Relaxed point defects in Cs3Ga3Te2S4 (C2/c)

Each is one defect in a periodic cell, named by the atoms that it adds and removes. Nearby atoms may have rearranged, and its site needn't be the most stable one. Unless it was free, the lattice is the bulk crystal's, which may come from another functional.

S in place of one Ga atom (Cs18Ga17S25Te12, charge +3), relaxed in r2SCAN:
72
Lattice="0 12.8717 0 11.5546 6.4358 -0.0019 -0.3534 0 -17.1842" pbc="T T T"
Te 1.397 2.281 -16.835
Te 4.522 7.782 -16.744
Te 8.487 14.524 -16.666
Cs 2.825 11.236 -15.735
Ga 6.643 12.92 -15.636
Ga 2.705 6.346 -15.526
Cs 10.254 11.331 -15.534
Cs 6.242 4.465 -15.428
S 10.848 6.586 -15.378
S 4.868 14.107 -14.825
S 1.073 7.689 -14.749
S 9.327 7.808 -14.723
S 10.947 18.027 -13.908
S 7.141 11.701 -13.75
S 3.264 5.182 -13.684
Ga 5.395 12.953 -12.918
Cs 1.617 2.097 -12.751
Ga 1.539 6.489 -12.837
Ga 9.347 6.498 -12.757
Cs 5.037 8.537 -12.716
Cs 9.077 14.677 -12.726
S 7.527 5.381 -12.18
S -0.221 5.267 -12.072
S 3.595 11.772 -12.129
S 5.967 14.079 -11.018
S 10.041 7.496 -10.918
S 2.141 7.588 -10.946
Cs 8.296 11.104 -10.218
Ga 4.23 12.843 -10.18
Cs 4.491 4.589 -10.114
Ga 0.383 6.357 -10.124
Ga 8.145 6.385 -10.141
Cs 0.833 10.912 -9.885
Te 2.416 1.479 -9.06
Te 6.334 7.942 -9.148
Te 10.113 14.316 -9.051
Te 8.644 17.666 -8.152
Te 0.974 4.817 -8.104
Te 4.767 11.252 -8.147
Ga 6.822 6.351 -7.105
Cs 2.81 8.08 -6.975
Cs 10.449 8.181 -7.016
Ga 3.012 12.828 -7.009
Ga 10.723 12.784 -6.997
Cs 6.665 14.51 -7.01
S 5.103 5.073 -6.276
S 9.044 11.527 -6.069
S 1.301 11.597 -6.065
S 7.379 7.493 -5.188
S 3.66 13.986 -5.125
S 11.381 13.957 -5.123
Cs 1.887 4.38 -4.475
Cs 9.659 17.179 -4.501
Ga 5.708 6.169 -4.391
Cs 5.769 10.925 -4.416
Ga 1.892 12.839 -4.265
Ga 9.658 12.737 -4.238
S 0.149 1.337 -3.532
S 3.925 7.322 -3.453
S 7.932 14.031 -3.463
S 6.402 5.051 -2.468
S 10.24 11.704 -2.272
S 2.41 11.897 -2.224
Cs 8.598 8.479 -2.018
Cs 4.99 14.666 -1.81
Cs 0.853 8.277 -1.715
Ga 0.912 0.594 -1.563
Ga 4.751 6.289 -1.645
Ga 8.453 12.914 -1.532
Te 2.483 4.84 -0.532
Te 6.585 11.351 -0.517
Te 10.596 18.387 -0.313

S in place of one Ga atom (Cs18Ga17S25Te12, charge +1), relaxed in r2SCAN:
72
Lattice="0 12.8717 0 11.5546 6.4358 -0.0019 -0.3534 0 -17.1842" pbc="T T T"
Te 0.521 1.876 -16.756
Te 8.367 14.497 -16.776
Te 4.676 7.759 -16.72
Cs 2.555 11.165 -15.856
Ga 6.61 12.844 -15.7
S 10.205 6.874 -15.611
Cs 10.362 11.516 -15.571
Ga 2.831 6.319 -15.55
Cs 6.337 4.484 -15.423
S 4.808 14.03 -14.921
S 1.194 7.703 -14.756
S 10.881 18.4 -14.171
S 9.508 8.473 -14.14
S 7.187 11.744 -13.768
S 3.385 5.241 -13.614
Ga 5.401 12.956 -12.985
Cs 1.604 2.1 -12.864
Ga 1.655 6.545 -12.834
Cs 5.275 8.532 -12.838
Cs 9.183 14.823 -12.837
Ga 9.542 6.756 -12.669
S 7.724 5.512 -12.153
S -0.142 5.353 -12.08
S 3.651 11.754 -12.13
S 6.014 14.122 -11.112
S 2.234 7.643 -10.922
S 10.293 7.357 -10.65
Cs 8.43 11.089 -10.261
Ga 4.302 12.881 -10.225
Cs 4.624 4.67 -10.146
Ga 8.301 6.35 -10.062
Ga 0.461 6.418 -10.131
Cs 0.911 10.949 -9.831
Te 2.516 1.552 -9.117
Te 6.49 7.973 -9.121
Te 10.151 14.367 -9.103
Te 4.864 11.325 -8.163
Te 0.994 4.863 -8.09
Te 8.643 17.648 -8.009
Ga 3.075 12.902 -7.055
Ga 6.831 6.397 -7.029
Cs 10.462 8.148 -6.953
Ga 10.707 12.825 -7.033
Cs 2.838 8.131 -6.905
Cs 6.666 14.558 -6.941
S 5.041 5.182 -6.284
S 8.997 11.555 -6.194
S 1.397 11.62 -6.147
S 3.649 14.106 -5.187
S 7.333 7.529 -5.094
S 11.285 13.981 -5.132
Cs 5.657 10.858 -4.35
Cs 1.792 4.375 -4.333
Ga 5.612 6.221 -4.336
Ga 9.559 12.715 -4.312
Ga 1.941 12.867 -4.316
Cs 9.569 17.236 -4.26
S 0.129 1.183 -3.546
S 7.786 13.935 -3.525
S 3.844 7.379 -3.428
S 6.219 5.022 -2.477
S 10.133 11.614 -2.386
S 2.598 11.89 -2.355
Cs 8.63 8.131 -1.776
Cs 0.884 8.067 -1.675
Cs 4.876 14.616 -1.703
Ga 4.513 6.212 -1.583
Ga 8.354 12.82 -1.603
Ga 0.701 12.936 -1.632
Te 10.641 17.713 -0.561
Te 6.556 11.228 -0.547
Te 2.61 4.676 -0.391

S in place of one Ga atom (Cs18Ga17S25Te12, charge +2, atomic moments summing to 0.6 μB), relaxed in r2SCAN:
72
Lattice="0 12.8717 0 11.5546 6.4358 -0.0019 -0.3534 0 -17.1842" pbc="T T T"
Te 1.021 2.159 -16.792
Te 4.511 7.748 -16.757
Te 8.425 14.539 -16.719
Cs 2.696 11.263 -15.806
Ga 6.635 12.903 -15.651
Cs 10.257 11.427 -15.567
Ga 2.718 6.291 -15.528
S 10.644 6.745 -15.463
Cs 6.286 4.513 -15.429
S 1.08 7.647 -14.753
S 4.86 14.092 -14.842
S 9.391 8.118 -14.459
S 11.121 18.305 -13.922
S 7.167 11.708 -13.757
S 3.305 5.19 -13.642
Ga 5.412 12.949 -12.933
Cs 1.588 2.055 -12.801
Ga 1.554 6.472 -12.835
Cs 5.098 8.509 -12.787
Cs 9.179 14.754 -12.793
Ga 9.49 6.618 -12.692
S 7.693 5.4 -12.173
S -0.214 5.261 -12.066
S 3.628 11.761 -12.128
S 6.012 14.073 -11.036
S 2.144 7.592 -10.948
S 10.139 7.49 -10.759
Cs 8.333 11.074 -10.216
Ga 4.266 12.85 -10.194
Cs 4.564 4.607 -10.134
Ga 0.391 6.355 -10.127
Ga 8.225 6.36 -10.104
Cs 0.833 10.944 -9.871
Te 6.379 7.924 -9.156
Te 2.465 1.509 -9.09
Te 10.116 14.327 -9.08
Te 0.975 4.833 -8.087
Te 4.794 11.265 -8.147
Te 8.66 17.658 -8.077
Ga 6.828 6.365 -7.078
Cs 10.452 8.155 -6.976
Ga 10.711 12.812 -7.006
Ga 3.038 12.864 -7.032
Cs 6.665 14.532 -6.99
Cs 2.823 8.104 -6.932
S 5.078 5.109 -6.296
S 1.32 11.638 -6.112
S 9.015 11.555 -6.116
S 3.681 14.034 -5.162
S 7.35 7.504 -5.149
S 11.328 13.984 -5.122
Cs 1.869 4.406 -4.42
Ga 5.661 6.178 -4.382
Cs 5.737 10.901 -4.38
Cs 9.636 17.244 -4.361
Ga 9.601 12.751 -4.265
Ga 1.918 12.872 -4.3
S 0.187 1.324 -3.54
S 3.889 7.35 -3.465
S 7.844 14.004 -3.493
S 6.308 5.025 -2.485
S 10.188 11.694 -2.319
S 2.49 11.868 -2.315
Cs 8.65 8.315 -1.909
Cs 4.886 14.623 -1.768
Ga 4.634 6.241 -1.651
Cs 0.886 8.2 -1.667
Ga 8.399 12.898 -1.565
Ga 0.804 13.223 -1.589
Te 10.62 17.995 -0.557
Te 2.52 4.724 -0.474
Te 6.577 11.309 -0.516

Te in place of one Cs atom (Cs17Ga18S24Te13, charge +1), relaxed in r2SCAN:
72
Lattice="0 12.8717 0 11.5546 6.4358 -0.0019 -0.3534 0 -17.1842" pbc="T T T"
Te 0.733 1.516 -16.696
Te 4.333 7.96 -16.601
Te 8.949 14.056 -16.515
Cs 6.536 4.766 -15.741
Ga 2.692 6.123 -15.737
Ga 10.482 6.386 -15.64
Ga 6.778 12.721 -15.599
Cs 2.606 11.257 -15.526
S 8.682 7.583 -14.898
S 0.864 7.333 -14.779
S 5.25 14.168 -14.762
Te 10.251 12.516 -14.482
S 3.365 5.05 -13.83
S 7.358 11.593 -13.697
S 11.004 18.167 -13.673
Cs 1.442 1.972 -12.965
Ga 9.246 6.592 -12.935
Cs 5.569 8.476 -12.914
Ga 5.666 12.966 -12.853
Ga 1.756 6.272 -12.843
Cs 8.91 15.368 -12.566
S 7.4 5.5 -12.098
S 3.881 11.733 -12.126
S -0.002 5.071 -12.005
S 2.29 7.563 -11.088
S 9.82 7.761 -11.056
S 6.168 14.053 -10.918
Cs 0.748 11.152 -10.261
Ga 0.499 6.45 -10.17
Ga 8.109 6.532 -10.166
Ga 4.354 12.863 -10.168
Cs 4.587 4.659 -10.142
Cs 8.421 11.095 -10.081
Te 2.496 1.552 -9.185
Te 10.26 14.462 -9.177
Te 6.276 8.006 -9.041
Te 0.965 4.919 -8.099
Te 8.686 4.935 -8.15
Te 4.836 11.377 -8.063
Ga 2.976 12.919 -7.068
Ga 10.702 12.945 -7.064
Ga 6.865 6.447 -7.004
Cs 2.797 8.232 -6.897
Cs 10.487 8.202 -6.907
Cs 6.626 14.682 -6.906
S 8.894 11.79 -6.268
S 1.245 11.67 -6.248
S 5.174 5.176 -6.121
S 3.535 14.07 -5.159
S 11.296 14.056 -5.15
S 7.478 7.585 -5.098
Cs 1.867 4.413 -4.404
Cs 5.765 10.799 -4.326
Ga 1.821 12.775 -4.331
Ga 9.558 12.805 -4.328
Cs 9.544 17.397 -4.305
Ga 5.743 6.362 -4.248
S 0.078 1.109 -3.467
S 3.979 7.621 -3.49
S 7.949 14.065 -3.262
S 10.143 11.449 -2.584
S 2.432 11.613 -2.457
S 6.277 5.289 -2.295
Cs 0.954 8.227 -1.821
Cs 4.668 14.596 -1.792
Ga 4.433 6.434 -1.579
Ga 8.537 12.65 -1.558
Ga 0.691 12.82 -1.576
Cs 8.777 8.288 -1.389
Te 2.548 4.818 -0.701
Te 6.529 11.332 -0.522
Te 10.424 17.662 -0.518

Te in place of one Cs atom (Cs17Ga18S24Te13, charge -1), loosely relaxed in r2SCAN:
72
Lattice="0 12.8717 0 11.5546 6.4358 -0.0019 -0.3534 0 -17.1842" pbc="T T T"
Te 0.739 1.363 -16.655
Te 4.773 7.973 -16.612
Te 9.507 13.17 -16.471
Te 10.596 10.56 -16.391
Ga 10.491 6.197 -15.573
Ga 2.814 6.52 -15.61
Cs 6.435 4.702 -15.491
Cs 2.793 11.19 -15.495
Ga 7.101 12.48 -15.508
S 5.736 14.187 -14.773
S 8.756 7.386 -14.714
S 1.348 7.99 -14.656
S 3.301 5.27 -13.722
S 11.109 17.928 -13.68
S 7.304 11.39 -13.52
Cs 0.766 2.526 -13.109
Cs 9.269 14.807 -12.98
Ga 1.69 6.662 -12.853
Cs 5.395 8.428 -12.864
Ga 5.752 12.941 -12.861
Ga 9.351 6.275 -12.835
S 3.783 11.954 -12.205
S 7.593 5.089 -11.963
S -0.19 5.632 -12.047
S 9.948 7.457 -10.955
S 2.392 7.648 -10.88
S 6.226 14.045 -10.895
Cs 4.473 4.687 -10.354
Cs 0.887 11.149 -10.383
Ga 4.345 12.944 -10.218
Ga 8.161 6.322 -10.112
Ga 0.495 6.619 -10.122
Cs 8.495 11.195 -10.067
Te 2.501 1.618 -9.153
Te 6.358 7.975 -9.17
Te 10.314 14.735 -9.147
Te 4.727 11.334 -8.143
Te 0.731 4.987 -8.042
Te 8.652 17.775 -7.957
Cs 6.32 14.863 -7.181
Ga 2.934 12.908 -7.072
Ga 10.567 13.161 -7.076
Ga 6.814 6.511 -7.035
Cs 10.495 8.141 -6.933
Cs 2.734 8.224 -6.944
S 8.592 12.228 -6.403
S 5.014 5.351 -6.215
S 1.192 11.681 -6.242
S 7.437 7.657 -5.149
S 3.491 14.037 -5.132
S 11.236 14.097 -5.087
Ga 9.374 12.944 -4.372
Ga 5.683 6.436 -4.308
Cs 5.909 10.872 -4.31
Ga 1.772 12.752 -4.308
Cs 1.678 4.464 -4.233
Cs 9.445 17.365 -4.24
S -0.005 1.046 -3.44
S 4.025 7.721 -3.423
S 8.012 14.236 -3.07
S 9.788 11.254 -2.927
S 6.296 5.23 -2.475
S 2.369 11.589 -2.432
Cs 0.975 8.279 -1.754
Cs 4.694 14.716 -1.704
Ga 0.585 12.733 -1.563
Ga 4.593 6.473 -1.54
Ga 8.553 12.577 -1.547
Cs 8.631 8.254 -1.306
Te 2.649 5.048 -0.548
Te 6.449 11.406 -0.504
Te 10.323 17.563 -0.487

Te in place of one Cs atom (Cs17Ga18S24Te13, charge -3), relaxed in r2SCAN:
72
Lattice="0 12.8717 0 11.5546 6.4358 -0.0019 -0.3534 0 -17.1842" pbc="T T T"
Te 0.668 1.822 -16.857
Te 4.812 7.989 -16.563
Te 8.69 14.167 -16.275
Cs 2.62 11.245 -15.814
Ga 10.426 6.763 -15.701
Ga 6.61 12.679 -15.704
Ga 3.066 6.344 -15.501
Cs 6.858 4.235 -14.989
S 4.845 13.938 -14.881
S 8.656 7.899 -14.825
Cs 10.309 11.204 -14.835
S 1.349 7.452 -14.484
S 6.741 11.201 -13.951
S 11.202 18.712 -13.798
S 3.675 5.031 -13.697
Te 9.009 14.441 -13.206
Cs 1.986 1.873 -12.951
Ga 5.359 12.738 -12.993
Ga 9.375 6.887 -12.889
Cs 5.315 8.293 -12.781
Ga 1.941 6.154 -12.702
S 3.547 11.557 -12.095
S 7.689 5.613 -12.011
S 0.394 4.764 -11.762
Cs 0.352 9.803 -11.765
S 5.842 13.916 -11.1
S 9.93 8.023 -10.984
S 2.57 7.236 -10.77
Cs 8.41 11.436 -10.828
Ga 4.106 12.749 -10.214
Cs 4.881 4.512 -10.11
Ga 8.263 6.725 -10.128
Ga 0.741 6.107 -9.952
Te 2.336 1.51 -9.157
Te 10.41 14.199 -9.137
Te 6.42 8.203 -9.017
Te 8.697 5.016 -8.137
Te 4.805 11.431 -8.011
Te 1.259 4.847 -7.719
Cs 10.486 8.271 -7.12
Cs 6.75 14.614 -7.07
Ga 6.885 6.565 -7.019
Cs 2.692 8.37 -6.98
Ga 10.84 12.849 -6.954
Ga 2.928 12.969 -7.039
S 5.144 5.345 -6.182
S 9.043 11.638 -6.225
S 1.216 11.707 -6.172
S 7.478 7.694 -5.098
S 3.477 14.146 -5.116
S 11.281 14.091 -5.062
Cs 5.841 10.952 -4.397
Ga 5.695 6.492 -4.283
Ga 9.477 12.842 -4.326
Ga 1.763 12.859 -4.302
Cs 9.451 17.406 -4.298
Cs 1.567 4.425 -4.045
S 7.734 14.144 -3.691
S -0.066 1.164 -3.54
S 3.979 7.752 -3.426
S 10.004 11.664 -2.485
S 6.289 5.355 -2.404
S 2.299 11.743 -2.381
Cs 4.832 14.83 -1.751
Cs 0.654 8.147 -1.569
Ga 0.54 12.97 -1.595
Ga 4.571 6.595 -1.515
Cs 8.584 8.416 -1.494
Ga 8.361 13.134 -1.535
Te 6.324 11.47 -0.756
Te 2.721 5.042 -0.508
Te 10.315 17.866 -0.437

Te in place of one Cs atom (Cs17Ga18S24Te13, charge -2, atomic moments summing to 0.6 μB), relaxed in r2SCAN:
72
Lattice="0 12.8717 0 11.5546 6.4358 -0.0019 -0.3534 0 -17.1842" pbc="T T T"
Te 0.691 1.829 -16.833
Te 4.845 7.963 -16.561
Te 8.497 14.195 -16.492
Ga 10.452 6.768 -15.683
Cs 2.523 11.155 -15.748
Ga 6.524 12.662 -15.714
Ga 3.041 6.382 -15.501
Cs 6.795 4.421 -15.15
Cs 10.311 11.257 -14.965
S 4.758 13.89 -14.92
S 8.684 7.911 -14.812
S 1.371 7.541 -14.465
S 6.736 11.222 -13.965
S 11.219 18.707 -13.783
S 3.641 5.057 -13.707
Te 8.944 14.588 -13.291
Ga 5.301 12.723 -13.01
Cs 1.943 1.901 -12.903
Ga 9.385 6.872 -12.88
Cs 5.323 8.285 -12.755
Ga 1.923 6.19 -12.704
S 3.539 11.547 -12.058
S 7.705 5.568 -12.033
S 0.31 4.837 -11.828
Cs 0.365 9.839 -11.698
S 5.848 13.934 -11.165
S 9.917 7.996 -10.963
Cs 8.379 11.406 -10.83
S 2.549 7.217 -10.743
Ga 4.145 12.765 -10.203
Cs 4.893 4.497 -10.148
Ga 8.249 6.68 -10.136
Ga 0.681 6.115 -9.974
Te 2.398 1.526 -9.122
Te 10.353 14.211 -9.15
Te 6.411 8.159 -9.01
Te 8.664 4.964 -8.141
Te 4.876 11.46 -8.021
Te 1.147 4.824 -7.749
Cs 10.465 8.22 -7.133
Cs 2.709 8.341 -7.096
Ga 6.868 6.519 -7.018
Ga 10.774 12.858 -6.965
Ga 2.983 12.961 -7.018
Cs 6.691 14.684 -6.862
S 5.11 5.317 -6.174
S 1.282 11.691 -6.146
S 8.968 11.718 -6.14
S 7.487 7.636 -5.093
S 3.549 14.118 -5.079
S 11.306 14.112 -5.095
Cs 5.757 10.889 -4.427
Ga 5.697 6.45 -4.279
Ga 1.815 12.852 -4.277
Ga 9.552 12.884 -4.274
Cs 9.539 17.449 -4.31
Cs 1.755 4.446 -4.106
S 0.001 1.179 -3.526
S 3.998 7.741 -3.43
S 7.872 14.191 -3.435
S 6.258 5.297 -2.397
S 10.106 11.678 -2.427
S 2.352 11.749 -2.345
Cs 0.785 8.274 -1.704
Ga 8.368 12.905 -1.556
Ga 0.587 12.984 -1.575
Cs 4.769 14.792 -1.602
Ga 4.571 6.581 -1.515
Cs 8.607 8.323 -1.546
Te 6.362 11.382 -0.783
Te 2.671 5.096 -0.498
Te 10.361 17.864 -0.426

Te in place of one Ga atom (Cs18Ga17S24Te13, charge +1), relaxed in r2SCAN:
72
Lattice="0 12.8717 0 11.5546 6.4358 -0.0019 -0.3534 0 -17.1842" pbc="T T T"
Te 0.751 1.576 -16.771
Te 8.521 14.456 -16.669
Te 4.726 7.841 -16.642
Ga 6.687 12.862 -15.659
Te 10.477 6.24 -15.565
Ga 2.833 6.382 -15.567
Cs 2.805 11.109 -15.586
Cs 6.283 4.486 -15.489
Cs 10.383 11.286 -15.547
S 1.145 7.696 -14.762
S 4.911 14.054 -14.828
S 9.128 7.974 -14.452
S 7.243 11.684 -13.765
S 3.37 5.258 -13.642
S -0.2 11.855 -13.278
Ga 5.512 12.93 -12.922
Cs 1.697 2.09 -12.849
Ga 1.628 6.535 -12.848
Cs 5.324 8.431 -12.809
Cs 9.313 14.862 -12.807
Ga 9.525 6.645 -12.585
S -0.136 5.307 -12.065
S 7.682 5.426 -12.101
S 3.763 11.709 -12.093
S 6.092 14.09 -11.041
S 2.2 7.646 -10.942
S 9.953 7.735 -10.683
Cs 4.595 4.645 -10.181
Cs 8.364 11.097 -10.224
Ga 4.345 12.871 -10.196
Ga 0.457 6.402 -10.126
Ga 8.115 6.482 -10.085
Cs 0.838 11.015 -9.952
Te 2.513 1.56 -9.163
Te 6.242 7.984 -9.095
Te 10.167 14.374 -9.077
Te 0.999 4.86 -8.076
Te 4.835 11.324 -8.117
Te 8.574 17.722 -8.115
Ga 3.041 12.921 -7.087
Ga 6.766 6.416 -7.034
Cs 10.431 8.187 -6.992
Ga 10.718 12.826 -7.019
Cs 6.655 14.578 -6.981
Cs 2.805 8.163 -6.893
S 5.045 5.173 -6.194
S 8.982 11.6 -6.164
S 1.285 11.707 -6.243
S 3.658 14.055 -5.187
S 7.353 7.559 -5.137
S 11.334 13.964 -5.117
Cs 9.618 17.18 -4.643
Cs 5.691 10.883 -4.358
Ga 1.89 12.867 -4.374
Cs 1.884 4.46 -4.325
Ga 5.642 6.286 -4.289
Ga 9.573 12.755 -4.286
S 0.191 1.32 -3.575
S 7.842 14.034 -3.496
S 3.922 7.529 -3.398
S 2.417 11.714 -2.462
S 6.23 5.115 -2.42
S 10.143 11.665 -2.359
Cs 8.56 8.308 -1.919
Ga 0.591 12.87 -1.768
Cs 4.804 14.649 -1.809
Cs 0.879 8.19 -1.659
Ga 8.389 12.907 -1.573
Ga 4.528 6.334 -1.54
Te 10.192 17.797 -1.04
Te 6.529 11.351 -0.563
Te 2.636 4.797 -0.439

Cs in place of one S atom (Cs19Ga18S23Te12, charge +1), relaxed in r2SCAN:
72
Lattice="0 12.8717 0 11.5546 6.4358 -0.0019 -0.3534 0 -17.1842" pbc="T T T"
Te 1.059 1.424 -16.633
Te 4.644 8.045 -16.588
Te 8.088 14.433 -16.381
Cs 6.979 5.245 -15.773
Cs 10.354 11.191 -15.656
Ga 2.846 6.442 -15.564
Ga 10.711 6.383 -15.564
Cs 2.457 10.865 -15.473
Ga 6.528 12.463 -15.391
Cs 4.374 15.353 -15.084
S 1.033 7.586 -14.766
S 9.102 7.763 -14.729
S 7.491 11.163 -13.652
S 11.094 18.037 -13.653
S 3.389 5.316 -13.621
Ga 5.621 12.501 -13.165
Ga 9.381 6.473 -12.85
Ga 1.592 6.524 -12.82
Cs 5.439 8.342 -12.769
Cs 9.348 14.8 -12.777
Cs 1.059 2.078 -12.741
S 3.721 11.567 -12.258
S 7.556 5.29 -12.143
S -0.151 5.295 -12.009
S 5.986 14.043 -11.479
S 2.168 7.637 -10.917
S 9.886 7.551 -10.9
Ga 4.32 12.86 -10.447
Cs 8.373 11.021 -10.256
Cs 4.553 4.626 -10.196
Ga 8.096 6.345 -10.151
Cs 0.721 10.991 -10.174
Ga 0.451 6.375 -10.064
Te 2.488 1.521 -9.352
Te 6.288 7.904 -9.07
Te 10.139 14.295 -8.99
Te 4.865 11.406 -8.277
Te 8.63 17.676 -8.096
Te 1.026 4.856 -7.995
Ga 3.007 12.924 -7.229
Ga 6.854 6.383 -6.995
Cs 10.477 8.155 -7.042
Cs 2.804 8.224 -6.934
Ga 10.733 12.806 -6.894
Cs 6.723 14.56 -6.845
S 1.264 11.708 -6.348
S 5.158 5.158 -6.065
S 9.053 11.575 -5.942
S 3.562 14.086 -5.326
S 7.493 7.573 -5.127
S 11.347 14.01 -5.023
Cs 5.716 10.844 -4.422
Ga 1.872 12.81 -4.443
Cs 1.853 4.484 -4.267
Cs 9.635 17.329 -4.308
Ga 5.772 6.358 -4.227
Ga 9.602 12.832 -4.112
S 0.213 1.2 -3.462
S 4.027 7.608 -3.41
S 7.857 14.127 -3.373
S 2.489 11.619 -2.589
S 6.394 5.3 -2.286
S 10.123 11.84 -2.113
Cs 4.714 14.689 -2.102
Cs 8.73 8.36 -1.768
Cs 0.984 8.203 -1.627
Ga 0.835 12.851 -1.619
Ga 4.609 6.493 -1.498
Ga 8.254 12.993 -1.405
Te 6.378 11.363 -0.571
Te 2.805 4.872 -0.469
Te 10.556 17.77 -0.504

Cs in place of one S atom (Cs19Ga18S23Te12, charge +3), relaxed in r2SCAN:
72
Lattice="0 12.8717 0 11.5546 6.4358 -0.0019 -0.3534 0 -17.1842" pbc="T T T"
Te 1.145 1.363 -16.618
Te 4.679 8.016 -16.544
Te 8.161 14.351 -16.414
Cs 10.631 11.084 -15.793
Ga 6.974 12.195 -15.828
Cs 6.994 5.223 -15.745
Ga 2.854 6.388 -15.576
Ga 10.739 6.434 -15.526
Cs 2.303 10.729 -15.533
Cs 4.402 15.154 -14.957
S 1.006 7.52 -14.834
S 9.122 7.835 -14.711
S 7.272 11.166 -13.876
S 3.304 5.217 -13.628
S 11.132 18.141 -13.585
Ga 1.519 6.486 -12.861
Ga 9.379 6.552 -12.813
Cs 1.006 2.17 -12.704
Cs 5.251 8.255 -12.708
Cs 9.561 15.001 -12.731
Ga 5.919 12.366 -12.636
S 3.766 12.024 -12.468
S 7.541 5.361 -12.144
S 11.27 11.803 -12.031
S 6.422 13.782 -11.074
S 2.099 7.681 -11.005
S 9.881 7.593 -10.845
Ga 4.314 12.969 -10.339
Cs 4.475 4.827 -10.094
Ga 0.394 6.442 -10.096
Ga 8.079 6.38 -10.127
Cs 0.672 11.12 -10.05
Cs 8.617 10.916 -9.774
Te 2.575 1.67 -9.307
Te 6.278 7.948 -9.052
Te 10.181 14.402 -8.941
Te 4.66 11.299 -8.38
Te 0.952 4.853 -8.063
Te 8.582 17.687 -8.097
Ga 2.942 12.911 -7.227
Ga 6.823 6.393 -6.987
Cs 6.635 14.548 -6.992
Cs 10.475 8.128 -6.895
Cs 2.726 8.194 -6.899
Ga 10.721 12.833 -6.91
S 1.185 11.736 -6.35
S 5.117 5.173 -6.071
S 8.985 11.61 -6.026
S 3.578 14.019 -5.344
S 7.479 7.574 -5.126
S 11.339 13.954 -4.996
Cs 5.686 10.793 -4.599
Ga 1.86 12.791 -4.431
Cs 1.91 4.469 -4.339
Cs 9.624 17.319 -4.312
Ga 5.764 6.355 -4.227
Ga 9.547 12.813 -4.177
S 7.796 14.152 -3.468
S 0.252 1.21 -3.412
S 4.053 7.632 -3.384
S 2.497 11.572 -2.604
S 6.421 5.292 -2.296
S 9.973 11.786 -2.157
Cs 4.656 14.781 -2.216
Cs 8.689 8.281 -1.82
Cs 0.992 8.174 -1.698
Ga 0.874 12.82 -1.603
Ga 8.16 13.005 -1.568
Ga 4.653 6.496 -1.496
Te 6.182 11.387 -0.703
Te 2.868 4.839 -0.486
Te 10.578 17.782 -0.441

Cs in place of one S atom (Cs19Ga18S23Te12, charge -1), loosely relaxed in r2SCAN:
72
Lattice="0 12.8717 0 11.5546 6.4358 -0.0019 -0.3534 0 -17.1842" pbc="T T T"
Te 0.915 1.547 -16.667
Te 4.691 8.007 -16.618
Te 7.905 14.457 -16.586
Cs 6.959 5.236 -15.562
Ga 2.861 6.439 -15.608
Ga 10.675 6.443 -15.56
Cs 2.558 10.991 -15.618
Cs 10.036 11.27 -15.617
Cs 4.256 2.583 -15.539
Ga 6.068 12.509 -15.372
S 1.111 7.624 -14.732
S 9.103 7.797 -14.597
S 3.454 5.266 -13.708
S 11.171 18.054 -13.71
S 7.401 11.676 -13.474
Ga 5.781 13.527 -12.931
Cs 9.228 14.73 -12.879
Ga 9.487 6.446 -12.791
Ga 1.691 6.47 -12.845
Cs 5.337 8.981 -12.768
Cs 1.24 1.987 -12.667
S 3.721 12.176 -12.262
S 7.699 5.207 -12.104
S -0.054 5.251 -12.019
S 2.335 7.534 -10.934
S 10.021 7.458 -10.817
S 6.319 14.011 -10.506
Cs 4.72 4.455 -10.338
Cs 0.965 10.945 -10.326
Cs 8.376 11.119 -10.222
Ga 4.378 12.935 -10.248
Ga 8.192 6.267 -10.124
Ga 0.546 6.362 -10.098
Te 6.35 7.838 -9.155
Te 2.483 1.54 -9.105
Te 10.298 14.382 -9.069
Te 4.628 11.126 -8.257
Te 1.014 4.83 -8.005
Te 8.627 17.594 -8.046
Cs 10.469 8.089 -7.12
Ga 2.93 12.76 -7.138
Ga 6.822 6.328 -7.041
Ga 10.755 12.851 -6.964
Cs 6.622 14.421 -7.025
Cs 2.784 8.087 -6.916
S 1.14 11.625 -6.243
S 5.078 5.162 -6.127
S 9.072 11.593 -6.051
S 7.458 7.52 -5.176
S 3.6 13.874 -5.234
S 11.338 14.041 -5.079
Cs 5.745 10.76 -4.561
Ga 1.819 12.727 -4.371
Cs 1.744 4.475 -4.26
Ga 5.702 6.344 -4.276
Cs 9.517 17.252 -4.285
Ga 9.587 12.836 -4.184
S 0.186 1.215 -3.492
S 3.978 7.626 -3.462
S 7.831 14.091 -3.49
S 2.351 11.58 -2.465
S 6.304 5.268 -2.351
S 10.178 11.864 -2.212
Cs 4.759 14.469 -2.07
Cs 8.736 8.322 -1.892
Cs 0.838 8.243 -1.616
Ga 0.718 12.908 -1.594
Ga 4.56 6.508 -1.544
Ga 8.191 12.882 -1.492
Te 6.467 11.064 -0.94
Te 2.668 4.971 -0.569
Te 10.427 17.849 -0.501
